Relaxed structures: amorphous As36Sb33Te31

A learned potential made each cell by melting and quenching, and DFT then relaxed it at 0 K.

A cell of the glass, with its volume free (As35Sb33Te31), relaxed in r2SCAN+rVV10:
99
Lattice="14.549 0 0 0 14.549 0 0 0 14.549" pbc="T T T"
Te 7.782 0.838 0.039
As 11.257 5.094 0.318
As 4.677 8.31 0.324
Te 0.743 9.859 0.27
As 12.715 14.426 0.462
As 12.986 6.883 0.641
Sb 4.262 4.189 0.807
As 11.203 9.142 1.083
Te 2.529 1.804 1.187
As 0.241 5.198 1.162
As 6.972 4.68 1.549
Te 3.881 12.417 1.521
Sb 11.294 11.761 1.587
As 1.864 6.955 1.84
Sb 8.756 8.119 1.826
Te 7.744 11.525 1.814
As 0.226 13.966 1.752
As 9.622 5.604 2.112
As 12.757 2.501 2.362
Sb 7.214 0.382 2.792
Sb 13.969 11.556 2.76
Sb 6.006 6.846 2.917
As 10.351 2.664 2.978
As 2.253 11.169 3.174
As 13.832 4.531 3.381
Te 3.299 5.434 3.546
Te 6.683 3.108 3.612
As 9.782 0.358 3.672
As 14.017 0.784 3.689
Sb 1.558 2.548 3.694
As 9.659 11.718 3.736
Te 11.696 6.043 3.831
Te 5.542 10.138 4.129
Te 14.05 8.632 4.342
As 9.697 9.359 4.61
Sb 2.947 8.998 4.734
As 2.139 12.733 5.097
Te 12.842 12.692 5.146
As 10.261 3.659 5.261
Te 7.491 6.367 5.266
As 4.434 13.603 5.259
Te 3.204 1.41 5.775
As 12.518 3.016 6.017
Sb 9.018 1.303 6.095
Sb 0.474 6.473 6.051
Sb 7.403 9.24 6.054
Te 7.632 12.381 6.268
Sb 4.348 4.364 6.537
Sb 13.333 10.328 6.624
As 2.017 10.737 6.61
As 10.654 10.023 6.866
Te 11.501 0.98 7.411
As 9.975 12.429 7.421
As 10.572 6.304 7.51
Sb 12.975 5.126 7.617
Te 4.47 7.117 7.689
As 4.874 13.346 7.724
Te 1.823 3.95 7.796
Sb 0.296 14.151 7.876
Te 4.239 10.84 8.033
Te 5.989 2.794 8.248
Te 0.617 8.062 8.441
Sb 7.175 5.966 8.882
As 2.815 14.307 8.934
Te 9.662 4.37 9.115
Sb 11.09 8.399 9.138
Te 13.721 12.034 9.312
Sb 2.497 6.295 9.656
As 14.061 1.346 9.815
Sb 7.126 10.759 9.769
Te 9.411 12.341 9.994
Sb 3.865 2.071 10.149
Sb 8.46 8.228 10.3
Sb 12.648 4.059 10.523
Sb 12.095 14.344 10.835
Te 8.104 1.56 10.978
Te 2.644 8.988 11.183
Te 2.815 12.958 11.156
Sb 5.573 14.422 11.156
Te 5.743 5.493 11.332
As 11.962 6.607 11.381
Sb 1.232 1.373 11.84
Te 0.709 4.281 11.799
Sb 14.527 9.45 12.089
Sb 5.971 8.331 12.494
Te 11.392 2.182 12.61
Te 6.589 11.258 12.568
Sb 9.807 5.734 12.74
Sb 7.294 3.49 12.838
As 13.92 6.917 12.836
Te 13.264 12.854 12.965
As 4.732 2.745 13.05
Sb 10.415 9.718 13.119
As 8.485 7.954 13.684
As 5.231 0.452 13.814
Sb 3.385 10.599 13.904
Sb 13.873 2.154 14.046
Sb 9.275 12.254 14.03
As 3.068 6.526 14.248

A cell of the glass, with its volume free (As37Sb33Te31), relaxed in r2SCAN+rVV10:
101
Lattice="14.6327 0 0 0 14.6327 0 0 0 14.6327" pbc="T T T"
Sb 4.437 10.14 0.26
As 2.427 12.793 0.293
As 7.618 8.495 0.54
Te 12.612 2.092 0.718
Te 7.273 1.393 0.845
Te 12.189 7.366 0.803
Sb 9.127 11.956 0.814
As 0.586 9.886 0.902
As 2.062 1.769 1.003
Te 3.594 3.816 1.01
Sb 12.963 11.808 1.012
As 3.748 14.625 1.432
Sb 5.185 7.62 1.498
Te 9.638 5.508 1.563
Sb 1.68 7.631 1.909
Te 10.889 13.921 1.926
Te 6.647 12.176 2.057
As 1.849 11.485 2.328
Te 7.138 4.67 2.506
Sb 13.951 6.078 2.709
Te 11.514 9.939 2.827
Sb 14.542 0.451 3.1
Sb 4.935 2.241 3.438
Sb 7.849 9.967 3.484
As 14.488 12.504 3.502
Te 11.47 3.7 3.966
Sb 5.353 8.702 4.191
Sb 9.006 1.862 4.515
Te 0.941 3.689 4.517
Sb 11.306 12.235 4.522
Sb 2.433 1.135 4.695
Sb 6.841 6.207 4.91
Te 10.004 7.436 4.905
As 13.591 7.736 4.873
Te 1.435 8.701 4.863
Te 4.459 4.592 5.008
Te 6.394 0.291 5.15
Sb 13.138 1.596 5.512
Te 8.629 11.855 5.488
Te 3.45 12.829 5.483
Sb 0.876 11.696 6.017
Te 10.632 0.335 6.319
Sb 10.667 5.005 6.408
Te 8.105 3.661 6.467
As 13.66 5.932 6.626
Sb 1.714 5.406 6.66
Te 12.461 10.353 6.811
Sb 9.842 9.189 7.167
Sb 2.801 0.835 7.512
Te 14.332 14.028 7.474
Sb 5.637 1.507 7.609
Sb 4.324 8.126 7.824
As 6.563 6.718 8.318
Te 5.954 10.272 8.638
Sb 12.181 12.491 8.649
Sb 13.436 2.821 8.685
Te 2.079 3.382 8.67
As 6.59 13.848 8.685
As 10.628 7.172 8.75
Te 1.361 10.234 8.757
Sb 4.186 12.445 8.779
As 10.73 3.039 8.852
Sb 13.318 7.357 8.86
As 5.822 4.668 9.532
Te 2.653 7.133 9.947
Te 9.454 11.08 10.061
Te 10.114 0.842 10.175
As 13.549 5.019 10.267
As 7.479 7.568 10.503
Sb 14.383 11.752 10.471
As 11.068 4.779 10.58
As 4.67 1.54 10.699
As 7.843 5.144 10.911
As 2.71 0.081 10.966
Sb 10.098 8.489 11.035
As 3.988 5.17 11.142
As 6.419 14.497 11.068
Sb 13.915 1.264 11.16
As 8.04 1.753 11.49
Te 13.167 9.45 11.695
Te 3.816 12.475 11.708
As 5.514 8.36 11.79
As 10.606 12.487 12.06
As 0.855 3.173 12.16
As 11.779 1.54 12.808
As 10.825 3.845 12.824
As 2.321 1.459 13.119
As 4.592 2.485 13.105
Sb 12.807 5.738 13.128
As 5.028 6.348 13.091
As 8.451 13.09 13.136
As 7.076 4.989 13.245
Sb 2.033 9.57 13.243
As 6.658 9.855 13.358
As 9.045 0.823 13.616
Sb 11.256 10.39 13.643
Te 1.482 6.84 13.698
As 8.771 6.683 13.959
Te 0.161 13.759 14.01
As 5.307 0.316 14.147
Sb 14.553 3.967 14.574

A cell of the glass, with its volume free (As35Sb33Te31), relaxed in r2SCAN+rVV10:
99
Lattice="14.5178 0 0 0 14.5178 0 0 0 14.5178" pbc="T T T"
Te 10.134 0.95 0.132
Te 9.686 11.139 0.073
Te 3.917 13.063 0.282
Sb 6.427 6.597 0.385
Sb 3.608 9.745 0.93
As 6.1 1.85 1.013
Te 3.117 6.894 1.135
Sb 1.82 3.786 1.18
Sb 13.514 4.5 1.162
Sb 7.237 10.254 1.63
Sb 10.357 7.304 1.753
Te 0.718 10.544 1.82
Te 1.851 1.055 2.027
Sb 6.884 14.013 1.95
Te 9.782 4.565 2.142
Sb 12.676 13.89 2.113
As 9.173 0.781 2.587
Sb 14.11 8.027 2.844
Te 12.503 2.061 2.951
Sb 4.526 2.832 3.036
As 8.071 8.052 2.958
As 10.327 13.23 3.345
Te 6.272 5.046 3.609
Te 4.703 9.913 3.59
Sb 3.715 6.877 4.05
As 12.634 9.877 4.129
Sb 1.824 11.829 4.088
Te 1.905 4.553 4.316
As 14.307 13.635 4.261
As 12.348 6.192 4.473
Te 5.136 13.682 4.466
Sb 0.462 1.764 4.659
As 9.15 9.433 4.697
Sb 10.401 4.185 4.893
As 1.218 8.004 4.96
Sb 7.35 11.923 5.179
As 11.321 8.275 5.489
Sb 10.862 0.093 5.58
Sb 5.368 1.751 5.647
Te 8.266 1.915 5.739
As 8.689 5.973 5.944
Sb 0.104 10.272 5.974
As 12.849 12.738 6.048
As 6.616 4.633 6.237
Sb 14.341 6.116 6.34
As 7.521 8.455 6.335
Te 2.472 1.067 6.915
Te 13.032 2.585 6.967
As 3.303 13.131 7.002
Te 5.879 10.546 7.116
Te 4.949 6.542 7.221
Sb 8.988 13.168 7.227
Te 10.824 11.036 7.428
As 14.152 13.796 7.824
As 10.041 6.058 8.03
Te 12.999 8.149 8.021
Sb 9.124 8.631 8.541
Te 2.461 8.357 8.75
As 4.939 13.563 8.827
Te 9.931 2.358 9.131
Sb 3.464 4.958 9.081
As 0.326 11.755 9.159
As 12.124 14.041 9.211
Te 5.598 3.021 9.284
Sb 14.441 2.877 9.395
As 8.001 0.636 9.894
As 3.924 1.09 9.935
Te 8.556 4.963 9.905
As 12.782 4.836 10.219
As 12.545 11.785 10.208
Te 7.094 7.558 10.347
Sb 0.11 8.737 10.305
Te 7.83 11.362 10.382
As 3.768 12.027 10.36
Sb 1.558 13.516 10.76
As 13.292 0.92 10.872
Sb 4.188 8.841 11.071
Sb 9.596 13.397 11.258
Sb 0.358 6.01 11.425
Te 11.271 8.651 11.417
As 11.101 1.87 11.47
Sb 3.566 6.05 11.872
As 5.242 0.581 12.056
As 7.452 1.641 12.122
As 11.76 4.055 12.306
Sb 8.51 9.303 12.413
Sb 5.493 12.385 12.432
As 12.8 12.363 12.614
Te 5.975 4.841 12.727
Te 1.219 3.033 12.82
Te 1.86 9.624 12.775
Sb 0.886 12.315 13.266
As 8.2 14.168 13.448
As 13.307 2.674 13.721
Sb 12.209 10.001 13.707
Te 9.15 6.585 13.82
Te 13.893 6.769 13.919
As 6.023 9.116 14.011
As 4.051 1.163 14.286

A cell of the glass, with its volume free (As37Sb33Te31), relaxed in r2SCAN+rVV10:
101
Lattice="14.6586 0 0 0 14.6586 0 0 0 14.6586" pbc="T T T"
As 11.099 1.541 0.091
As 2.639 10.431 0.144
As 3.121 6.445 0.234
As 8.679 7.308 0.226
As 11.79 13.841 0.202
Sb 9.471 12.458 0.282
Te 7.532 0.436 0.9
As 1.461 3.172 1.171
Sb 12.547 7.227 1.211
Sb 6.409 6.254 1.261
Te 11.151 10.369 1.275
Te 0.996 9.01 1.527
Sb 5.417 2.317 1.611
As 10.191 5.958 1.668
Sb 6.213 12.07 1.775
Te 3.921 13.733 1.96
As 3.092 4.774 2.072
Sb 8.665 9.307 2.14
As 14.263 0.585 2.184
As 7.442 3.969 2.186
Sb 13.443 4.637 2.251
Te 14.603 12.579 2.388
Te 5.082 9.543 2.461
As 1.756 1.522 2.944
Te 10.759 13.958 3.501
Sb 1.09 5.788 3.636
As 9.118 7.114 3.56
Te 13.039 8.651 3.702
Sb 8.141 0.47 3.784
Sb 2.663 9.676 3.961
Sb 2.344 12.613 3.985
As 7.325 12.551 4.186
Sb 12.718 1.204 4.39
As 6.403 4.454 4.406
Te 5.09 2.143 4.472
Te 11.886 4.786 4.668
Te 9.765 10.427 5.032
Sb 0.901 3.32 5.14
Sb 13.156 12.047 5.095
Sb 10.969 7.779 5.384
As 5.248 12.826 5.473
As 8.347 3.68 5.806
Te 3.611 6.257 5.814
As 14.394 14.35 5.867
As 6.364 8.912 6.064
As 4.498 10.538 6.114
Te 0.31 10.187 6.307
As 3.051 3.893 6.786
Te 13.777 5.236 6.762
As 7.917 0.365 6.871
As 8.049 10.518 7.005
Te 8.397 5.949 7.134
Te 11.24 2.197 7.34
As 6.776 2.502 7.353
Sb 1.769 12.361 7.479
Te 11.136 12.74 7.499
Te 3.899 0.283 7.966
Sb 5.356 7.25 7.997
Sb 6.197 13.29 7.958
Sb 13.239 0.177 8.24
As 9.477 9.039 8.355
As 1.409 4.567 8.538
As 3.903 11.011 8.551
Te 2.939 8.625 8.816
Sb 9.596 0.557 8.922
Te 0.85 2.102 9.209
Sb 9.467 4.812 9.501
As 7.823 2.659 9.588
Sb 13.568 9.768 9.631
Te 11.799 7.237 9.676
Sb 10.899 10.989 9.69
Te 0.158 12.54 9.797
Te 7.539 8.756 10.114
Sb 4.975 3.088 10.398
Sb 2.999 5.226 10.703
Sb 3.568 0.591 10.78
Sb 13.541 5.44 10.983
Te 11.738 2.506 11.082
As 8.025 6.287 11.261
As 3.064 11.319 11.464
Te 6.056 14.055 11.661
As 0.79 7.279 11.85
As 14.112 0.535 12.097
Sb 10.136 7.679 12.244
As 1.312 3.888 12.325
Te 8.937 11.779 12.311
Te 12.242 13.337 12.32
Sb 13.745 9.293 12.492
Sb 9.538 1.34 12.583
Sb 3.475 8.981 12.705
Te 8.475 3.928 13.144
Te 6.189 10.034 13.114
Sb 0.896 11.517 13.072
As 4.716 12.256 13.108
Sb 5.66 3.212 13.204
Te 11.726 5.541 13.25
As 13.046 2.355 13.382
As 5.153 5.828 13.574
Te 1.496 14.589 13.742
As 2.67 2.36 13.782
As 0.943 5.817 13.876

A cell of the glass, with its volume free (As35Sb33Te31), relaxed in r2SCAN+rVV10:
99
Lattice="14.5883 0 0 0 14.5883 0 0 0 14.5883" pbc="T T T"
Sb 10.757 0.413 0.133
Sb 6.576 0.528 0.216
As 1.006 2.481 0.152
As 9.135 8.096 0.204
Sb 11.899 4.196 0.362
Sb 1.891 4.927 0.699
Sb 7.575 10.252 0.697
As 1.873 10.999 0.776
As 4.355 11.215 0.781
Te 10.131 11.496 0.752
As 6.36 3.15 0.886
As 2.124 8.53 0.962
As 4.121 0.256 1.337
As 4.609 8.737 1.291
Sb 8.199 6.034 1.705
As 10.678 9.117 1.87
Te 12.199 1.926 2.072
Te 14.098 5.649 2.073
Te 14.066 13.374 2.208
Sb 4.071 2.931 2.338
Te 8.056 0.092 2.582
Te 10.637 6.07 3.113
Sb 1.545 11.607 3.388
As 4.362 13.676 3.512
As 6.674 12.625 3.556
Sb 6.79 7.6 3.767
Te 8.891 9.533 3.861
Te 14.337 9.492 4.003
Te 4.237 5.478 4.181
Te 4.177 10.161 4.213
Te 1.382 2.519 4.325
As 1.506 7.518 4.478
Te 5.096 1.395 4.582
Sb 10.233 3.535 4.577
Sb 13.755 0.035 4.671
Sb 13.797 4.189 4.841
As 7.598 4.054 4.857
Te 12.065 12.494 5.588
Te 9.573 0.68 5.678
As 7.544 6.257 5.986
As 7.08 13.158 6.021
Sb 10.074 7.144 6.139
Sb 3.382 3.662 6.2
As 0.189 6.318 6.233
Sb 3.443 8.328 6.21
Te 1.454 13.609 6.2
As 8.883 11.416 6.367
As 10.913 4.687 6.92
As 7.042 9.786 6.915
Sb 7.526 2.338 6.955
As 5.325 11.64 7.01
Sb 0.079 11.251 7.144
Te 13.172 2.417 7.365
As 2.143 5.636 7.552
Sb 11.223 14.16 7.742
Sb 1.305 1.665 7.985
Te 4.252 0.23 8.237
Te 2.346 9.9 8.315
As 9.329 3.639 8.466
As 9.628 12.137 8.675
Sb 13.257 5.481 8.912
Te 5.397 3.84 9.034
Te 9.94 7.794 9.023
As 11.533 10.562 9.238
As 1.109 4.226 9.314
Sb 7.75 5.694 9.439
As 5.857 12.086 9.428
Sb 7.563 9.951 9.537
Sb 13.536 12.573 9.515
Sb 7.55 14.189 9.531
Te 13.996 8.008 10.073
Sb 3.225 12.883 10.076
Te 5.448 8.098 10.155
Sb 10.893 2.048 10.286
Te 0.857 0.376 10.457
Sb 5.496 1.449 10.598
Te 11.748 4.604 11.112
As 2.597 4.757 11.21
Te 0.387 11.201 11.5
As 10.816 10.413 11.598
Sb 11.81 7.907 11.914
Te 9.02 13.772 11.921
Sb 8.521 2.291 12.001
Te 8.277 5.244 12.168
As 4.47 13.399 12.436
As 6.657 8.112 12.49
Te 12.671 0.801 12.63
Sb 2.636 2.14 12.625
As 6.894 10.567 12.695
Te 0.845 5.99 12.762
Sb 2.509 8.446 12.896
As 4.493 10.956 12.923
As 13.759 3.181 13.19
Te 4.983 3.784 13.334
Sb 12.73 11.398 13.262
As 4.754 7.318 13.823
Sb 2.431 13.935 14.011
Te 13.308 8.762 14.232
As 9.477 2.685 14.426

A cell of the glass, with its volume free (As37Sb33Te31), relaxed in r2SCAN+rVV10:
101
Lattice="14.6048 0 0 0 14.6048 0 0 0 14.6048" pbc="T T T"
As 1.252 0.729 0.013
Sb 4.829 5.892 0.134
Te 11.294 7.263 0.172
Te 7.34 8.371 0.425
Te 2.757 11.645 0.388
Te 0.343 4.721 0.597
Sb 5.862 11.538 1.033
Te 8.461 1.617 1.103
As 10.485 12.863 1.168
Sb 13.641 14.327 1.256
Te 5.382 14.375 1.34
As 9.342 9.625 1.569
As 2.756 6.673 1.659
Sb 0.528 8.925 1.654
As 13.11 10.639 2.135
As 8.409 11.881 2.213
As 4.117 8.669 2.356
Sb 6.736 5.705 2.501
Te 12.821 2.073 2.602
As 3.245 13.946 2.816
Te 2.526 1.87 3.04
Te 10.501 4.879 3.035
Te 13.658 6.901 3.109
Sb 10.496 0.614 3.597
As 2.2 9.64 3.618
Te 0.141 13.047 3.553
Te 6.274 3.291 3.863
As 3.112 5.632 3.886
As 5.066 7.119 4.09
Sb 12.064 9.092 4.122
Te 5.464 11.052 4.386
Sb 8.896 6.64 4.488
Sb 8.268 10.785 4.691
Te 7.529 0.143 4.841
Sb 0.502 1.04 4.869
As 4.484 13.44 5.001
Sb 1.513 7.51 5.112
Sb 11.443 13.066 5.347
Sb 9.34 2.221 5.763
Sb 11.839 4.107 5.764
Te 0.187 4.121 5.886
As 2.373 12.667 6.001
Sb 4.259 1.8 6.176
Sb 6.652 5.316 6.168
Te 13.822 9.919 6.217
Te 11.018 6.647 6.641
Sb 8.771 12.893 6.637
Te 3.678 8.813 6.753
As 12.314 0.407 7.023
As 2.079 0.286 7.053
Te 3.777 4.287 7.399
Te 7.056 7.953 7.636
As 11.805 10.817 7.702
As 10.056 0.727 7.937
As 2.948 11.148 7.873
Sb 6.335 0.958 8.079
Sb 14.405 6.697 8.113
As 7.977 4.003 8.174
Sb 5.584 11.309 8.291
As 0.102 2.972 8.352
As 12.328 3.759 8.582
As 13.887 13.88 8.577
As 10.776 8.988 9.115
Sb 8.693 6.357 9.282
Sb 3.506 7.604 9.439
As 13.253 11.684 9.482
As 1.198 4.843 9.574
Te 9.013 10.866 9.648
Te 4.846 13.702 9.613
Sb 5.827 3.271 9.716
As 12.433 5.91 9.784
Te 0.9 8.693 9.794
Sb 10.287 2.533 9.996
As 13.738 0.88 10.492
Te 2.863 1.515 10.641
Sb 4.958 9.784 10.737
As 2.883 11.438 11.098
As 11.446 0.334 11.153
As 14.02 4.784 11.326
As 12.065 9.067 11.274
Sb 11.325 11.742 11.393
Te 6.87 6.253 11.499
Te 7.515 1.615 11.576
Sb 0.906 14.175 12.111
As 10.474 7.43 12.251
Sb 8.07 8.76 12.267
Sb 2.528 3.62 12.374
Te 2.96 7.149 12.667
Sb 4.063 13.199 12.847
Sb 1.545 10.024 12.946
Te 6.714 12.113 12.966
Sb 0.11 6.699 13.09
Te 13.876 11.965 13.098
Te 10.973 3.593 13.296
As 11.651 1.073 13.527
As 0.237 2.668 13.514
Sb 8.103 3.52 13.589
As 9.488 14.47 14.074
As 10.272 10.856 14.253
Te 4.462 3.142 14.44
As 12.427 9.675 14.546
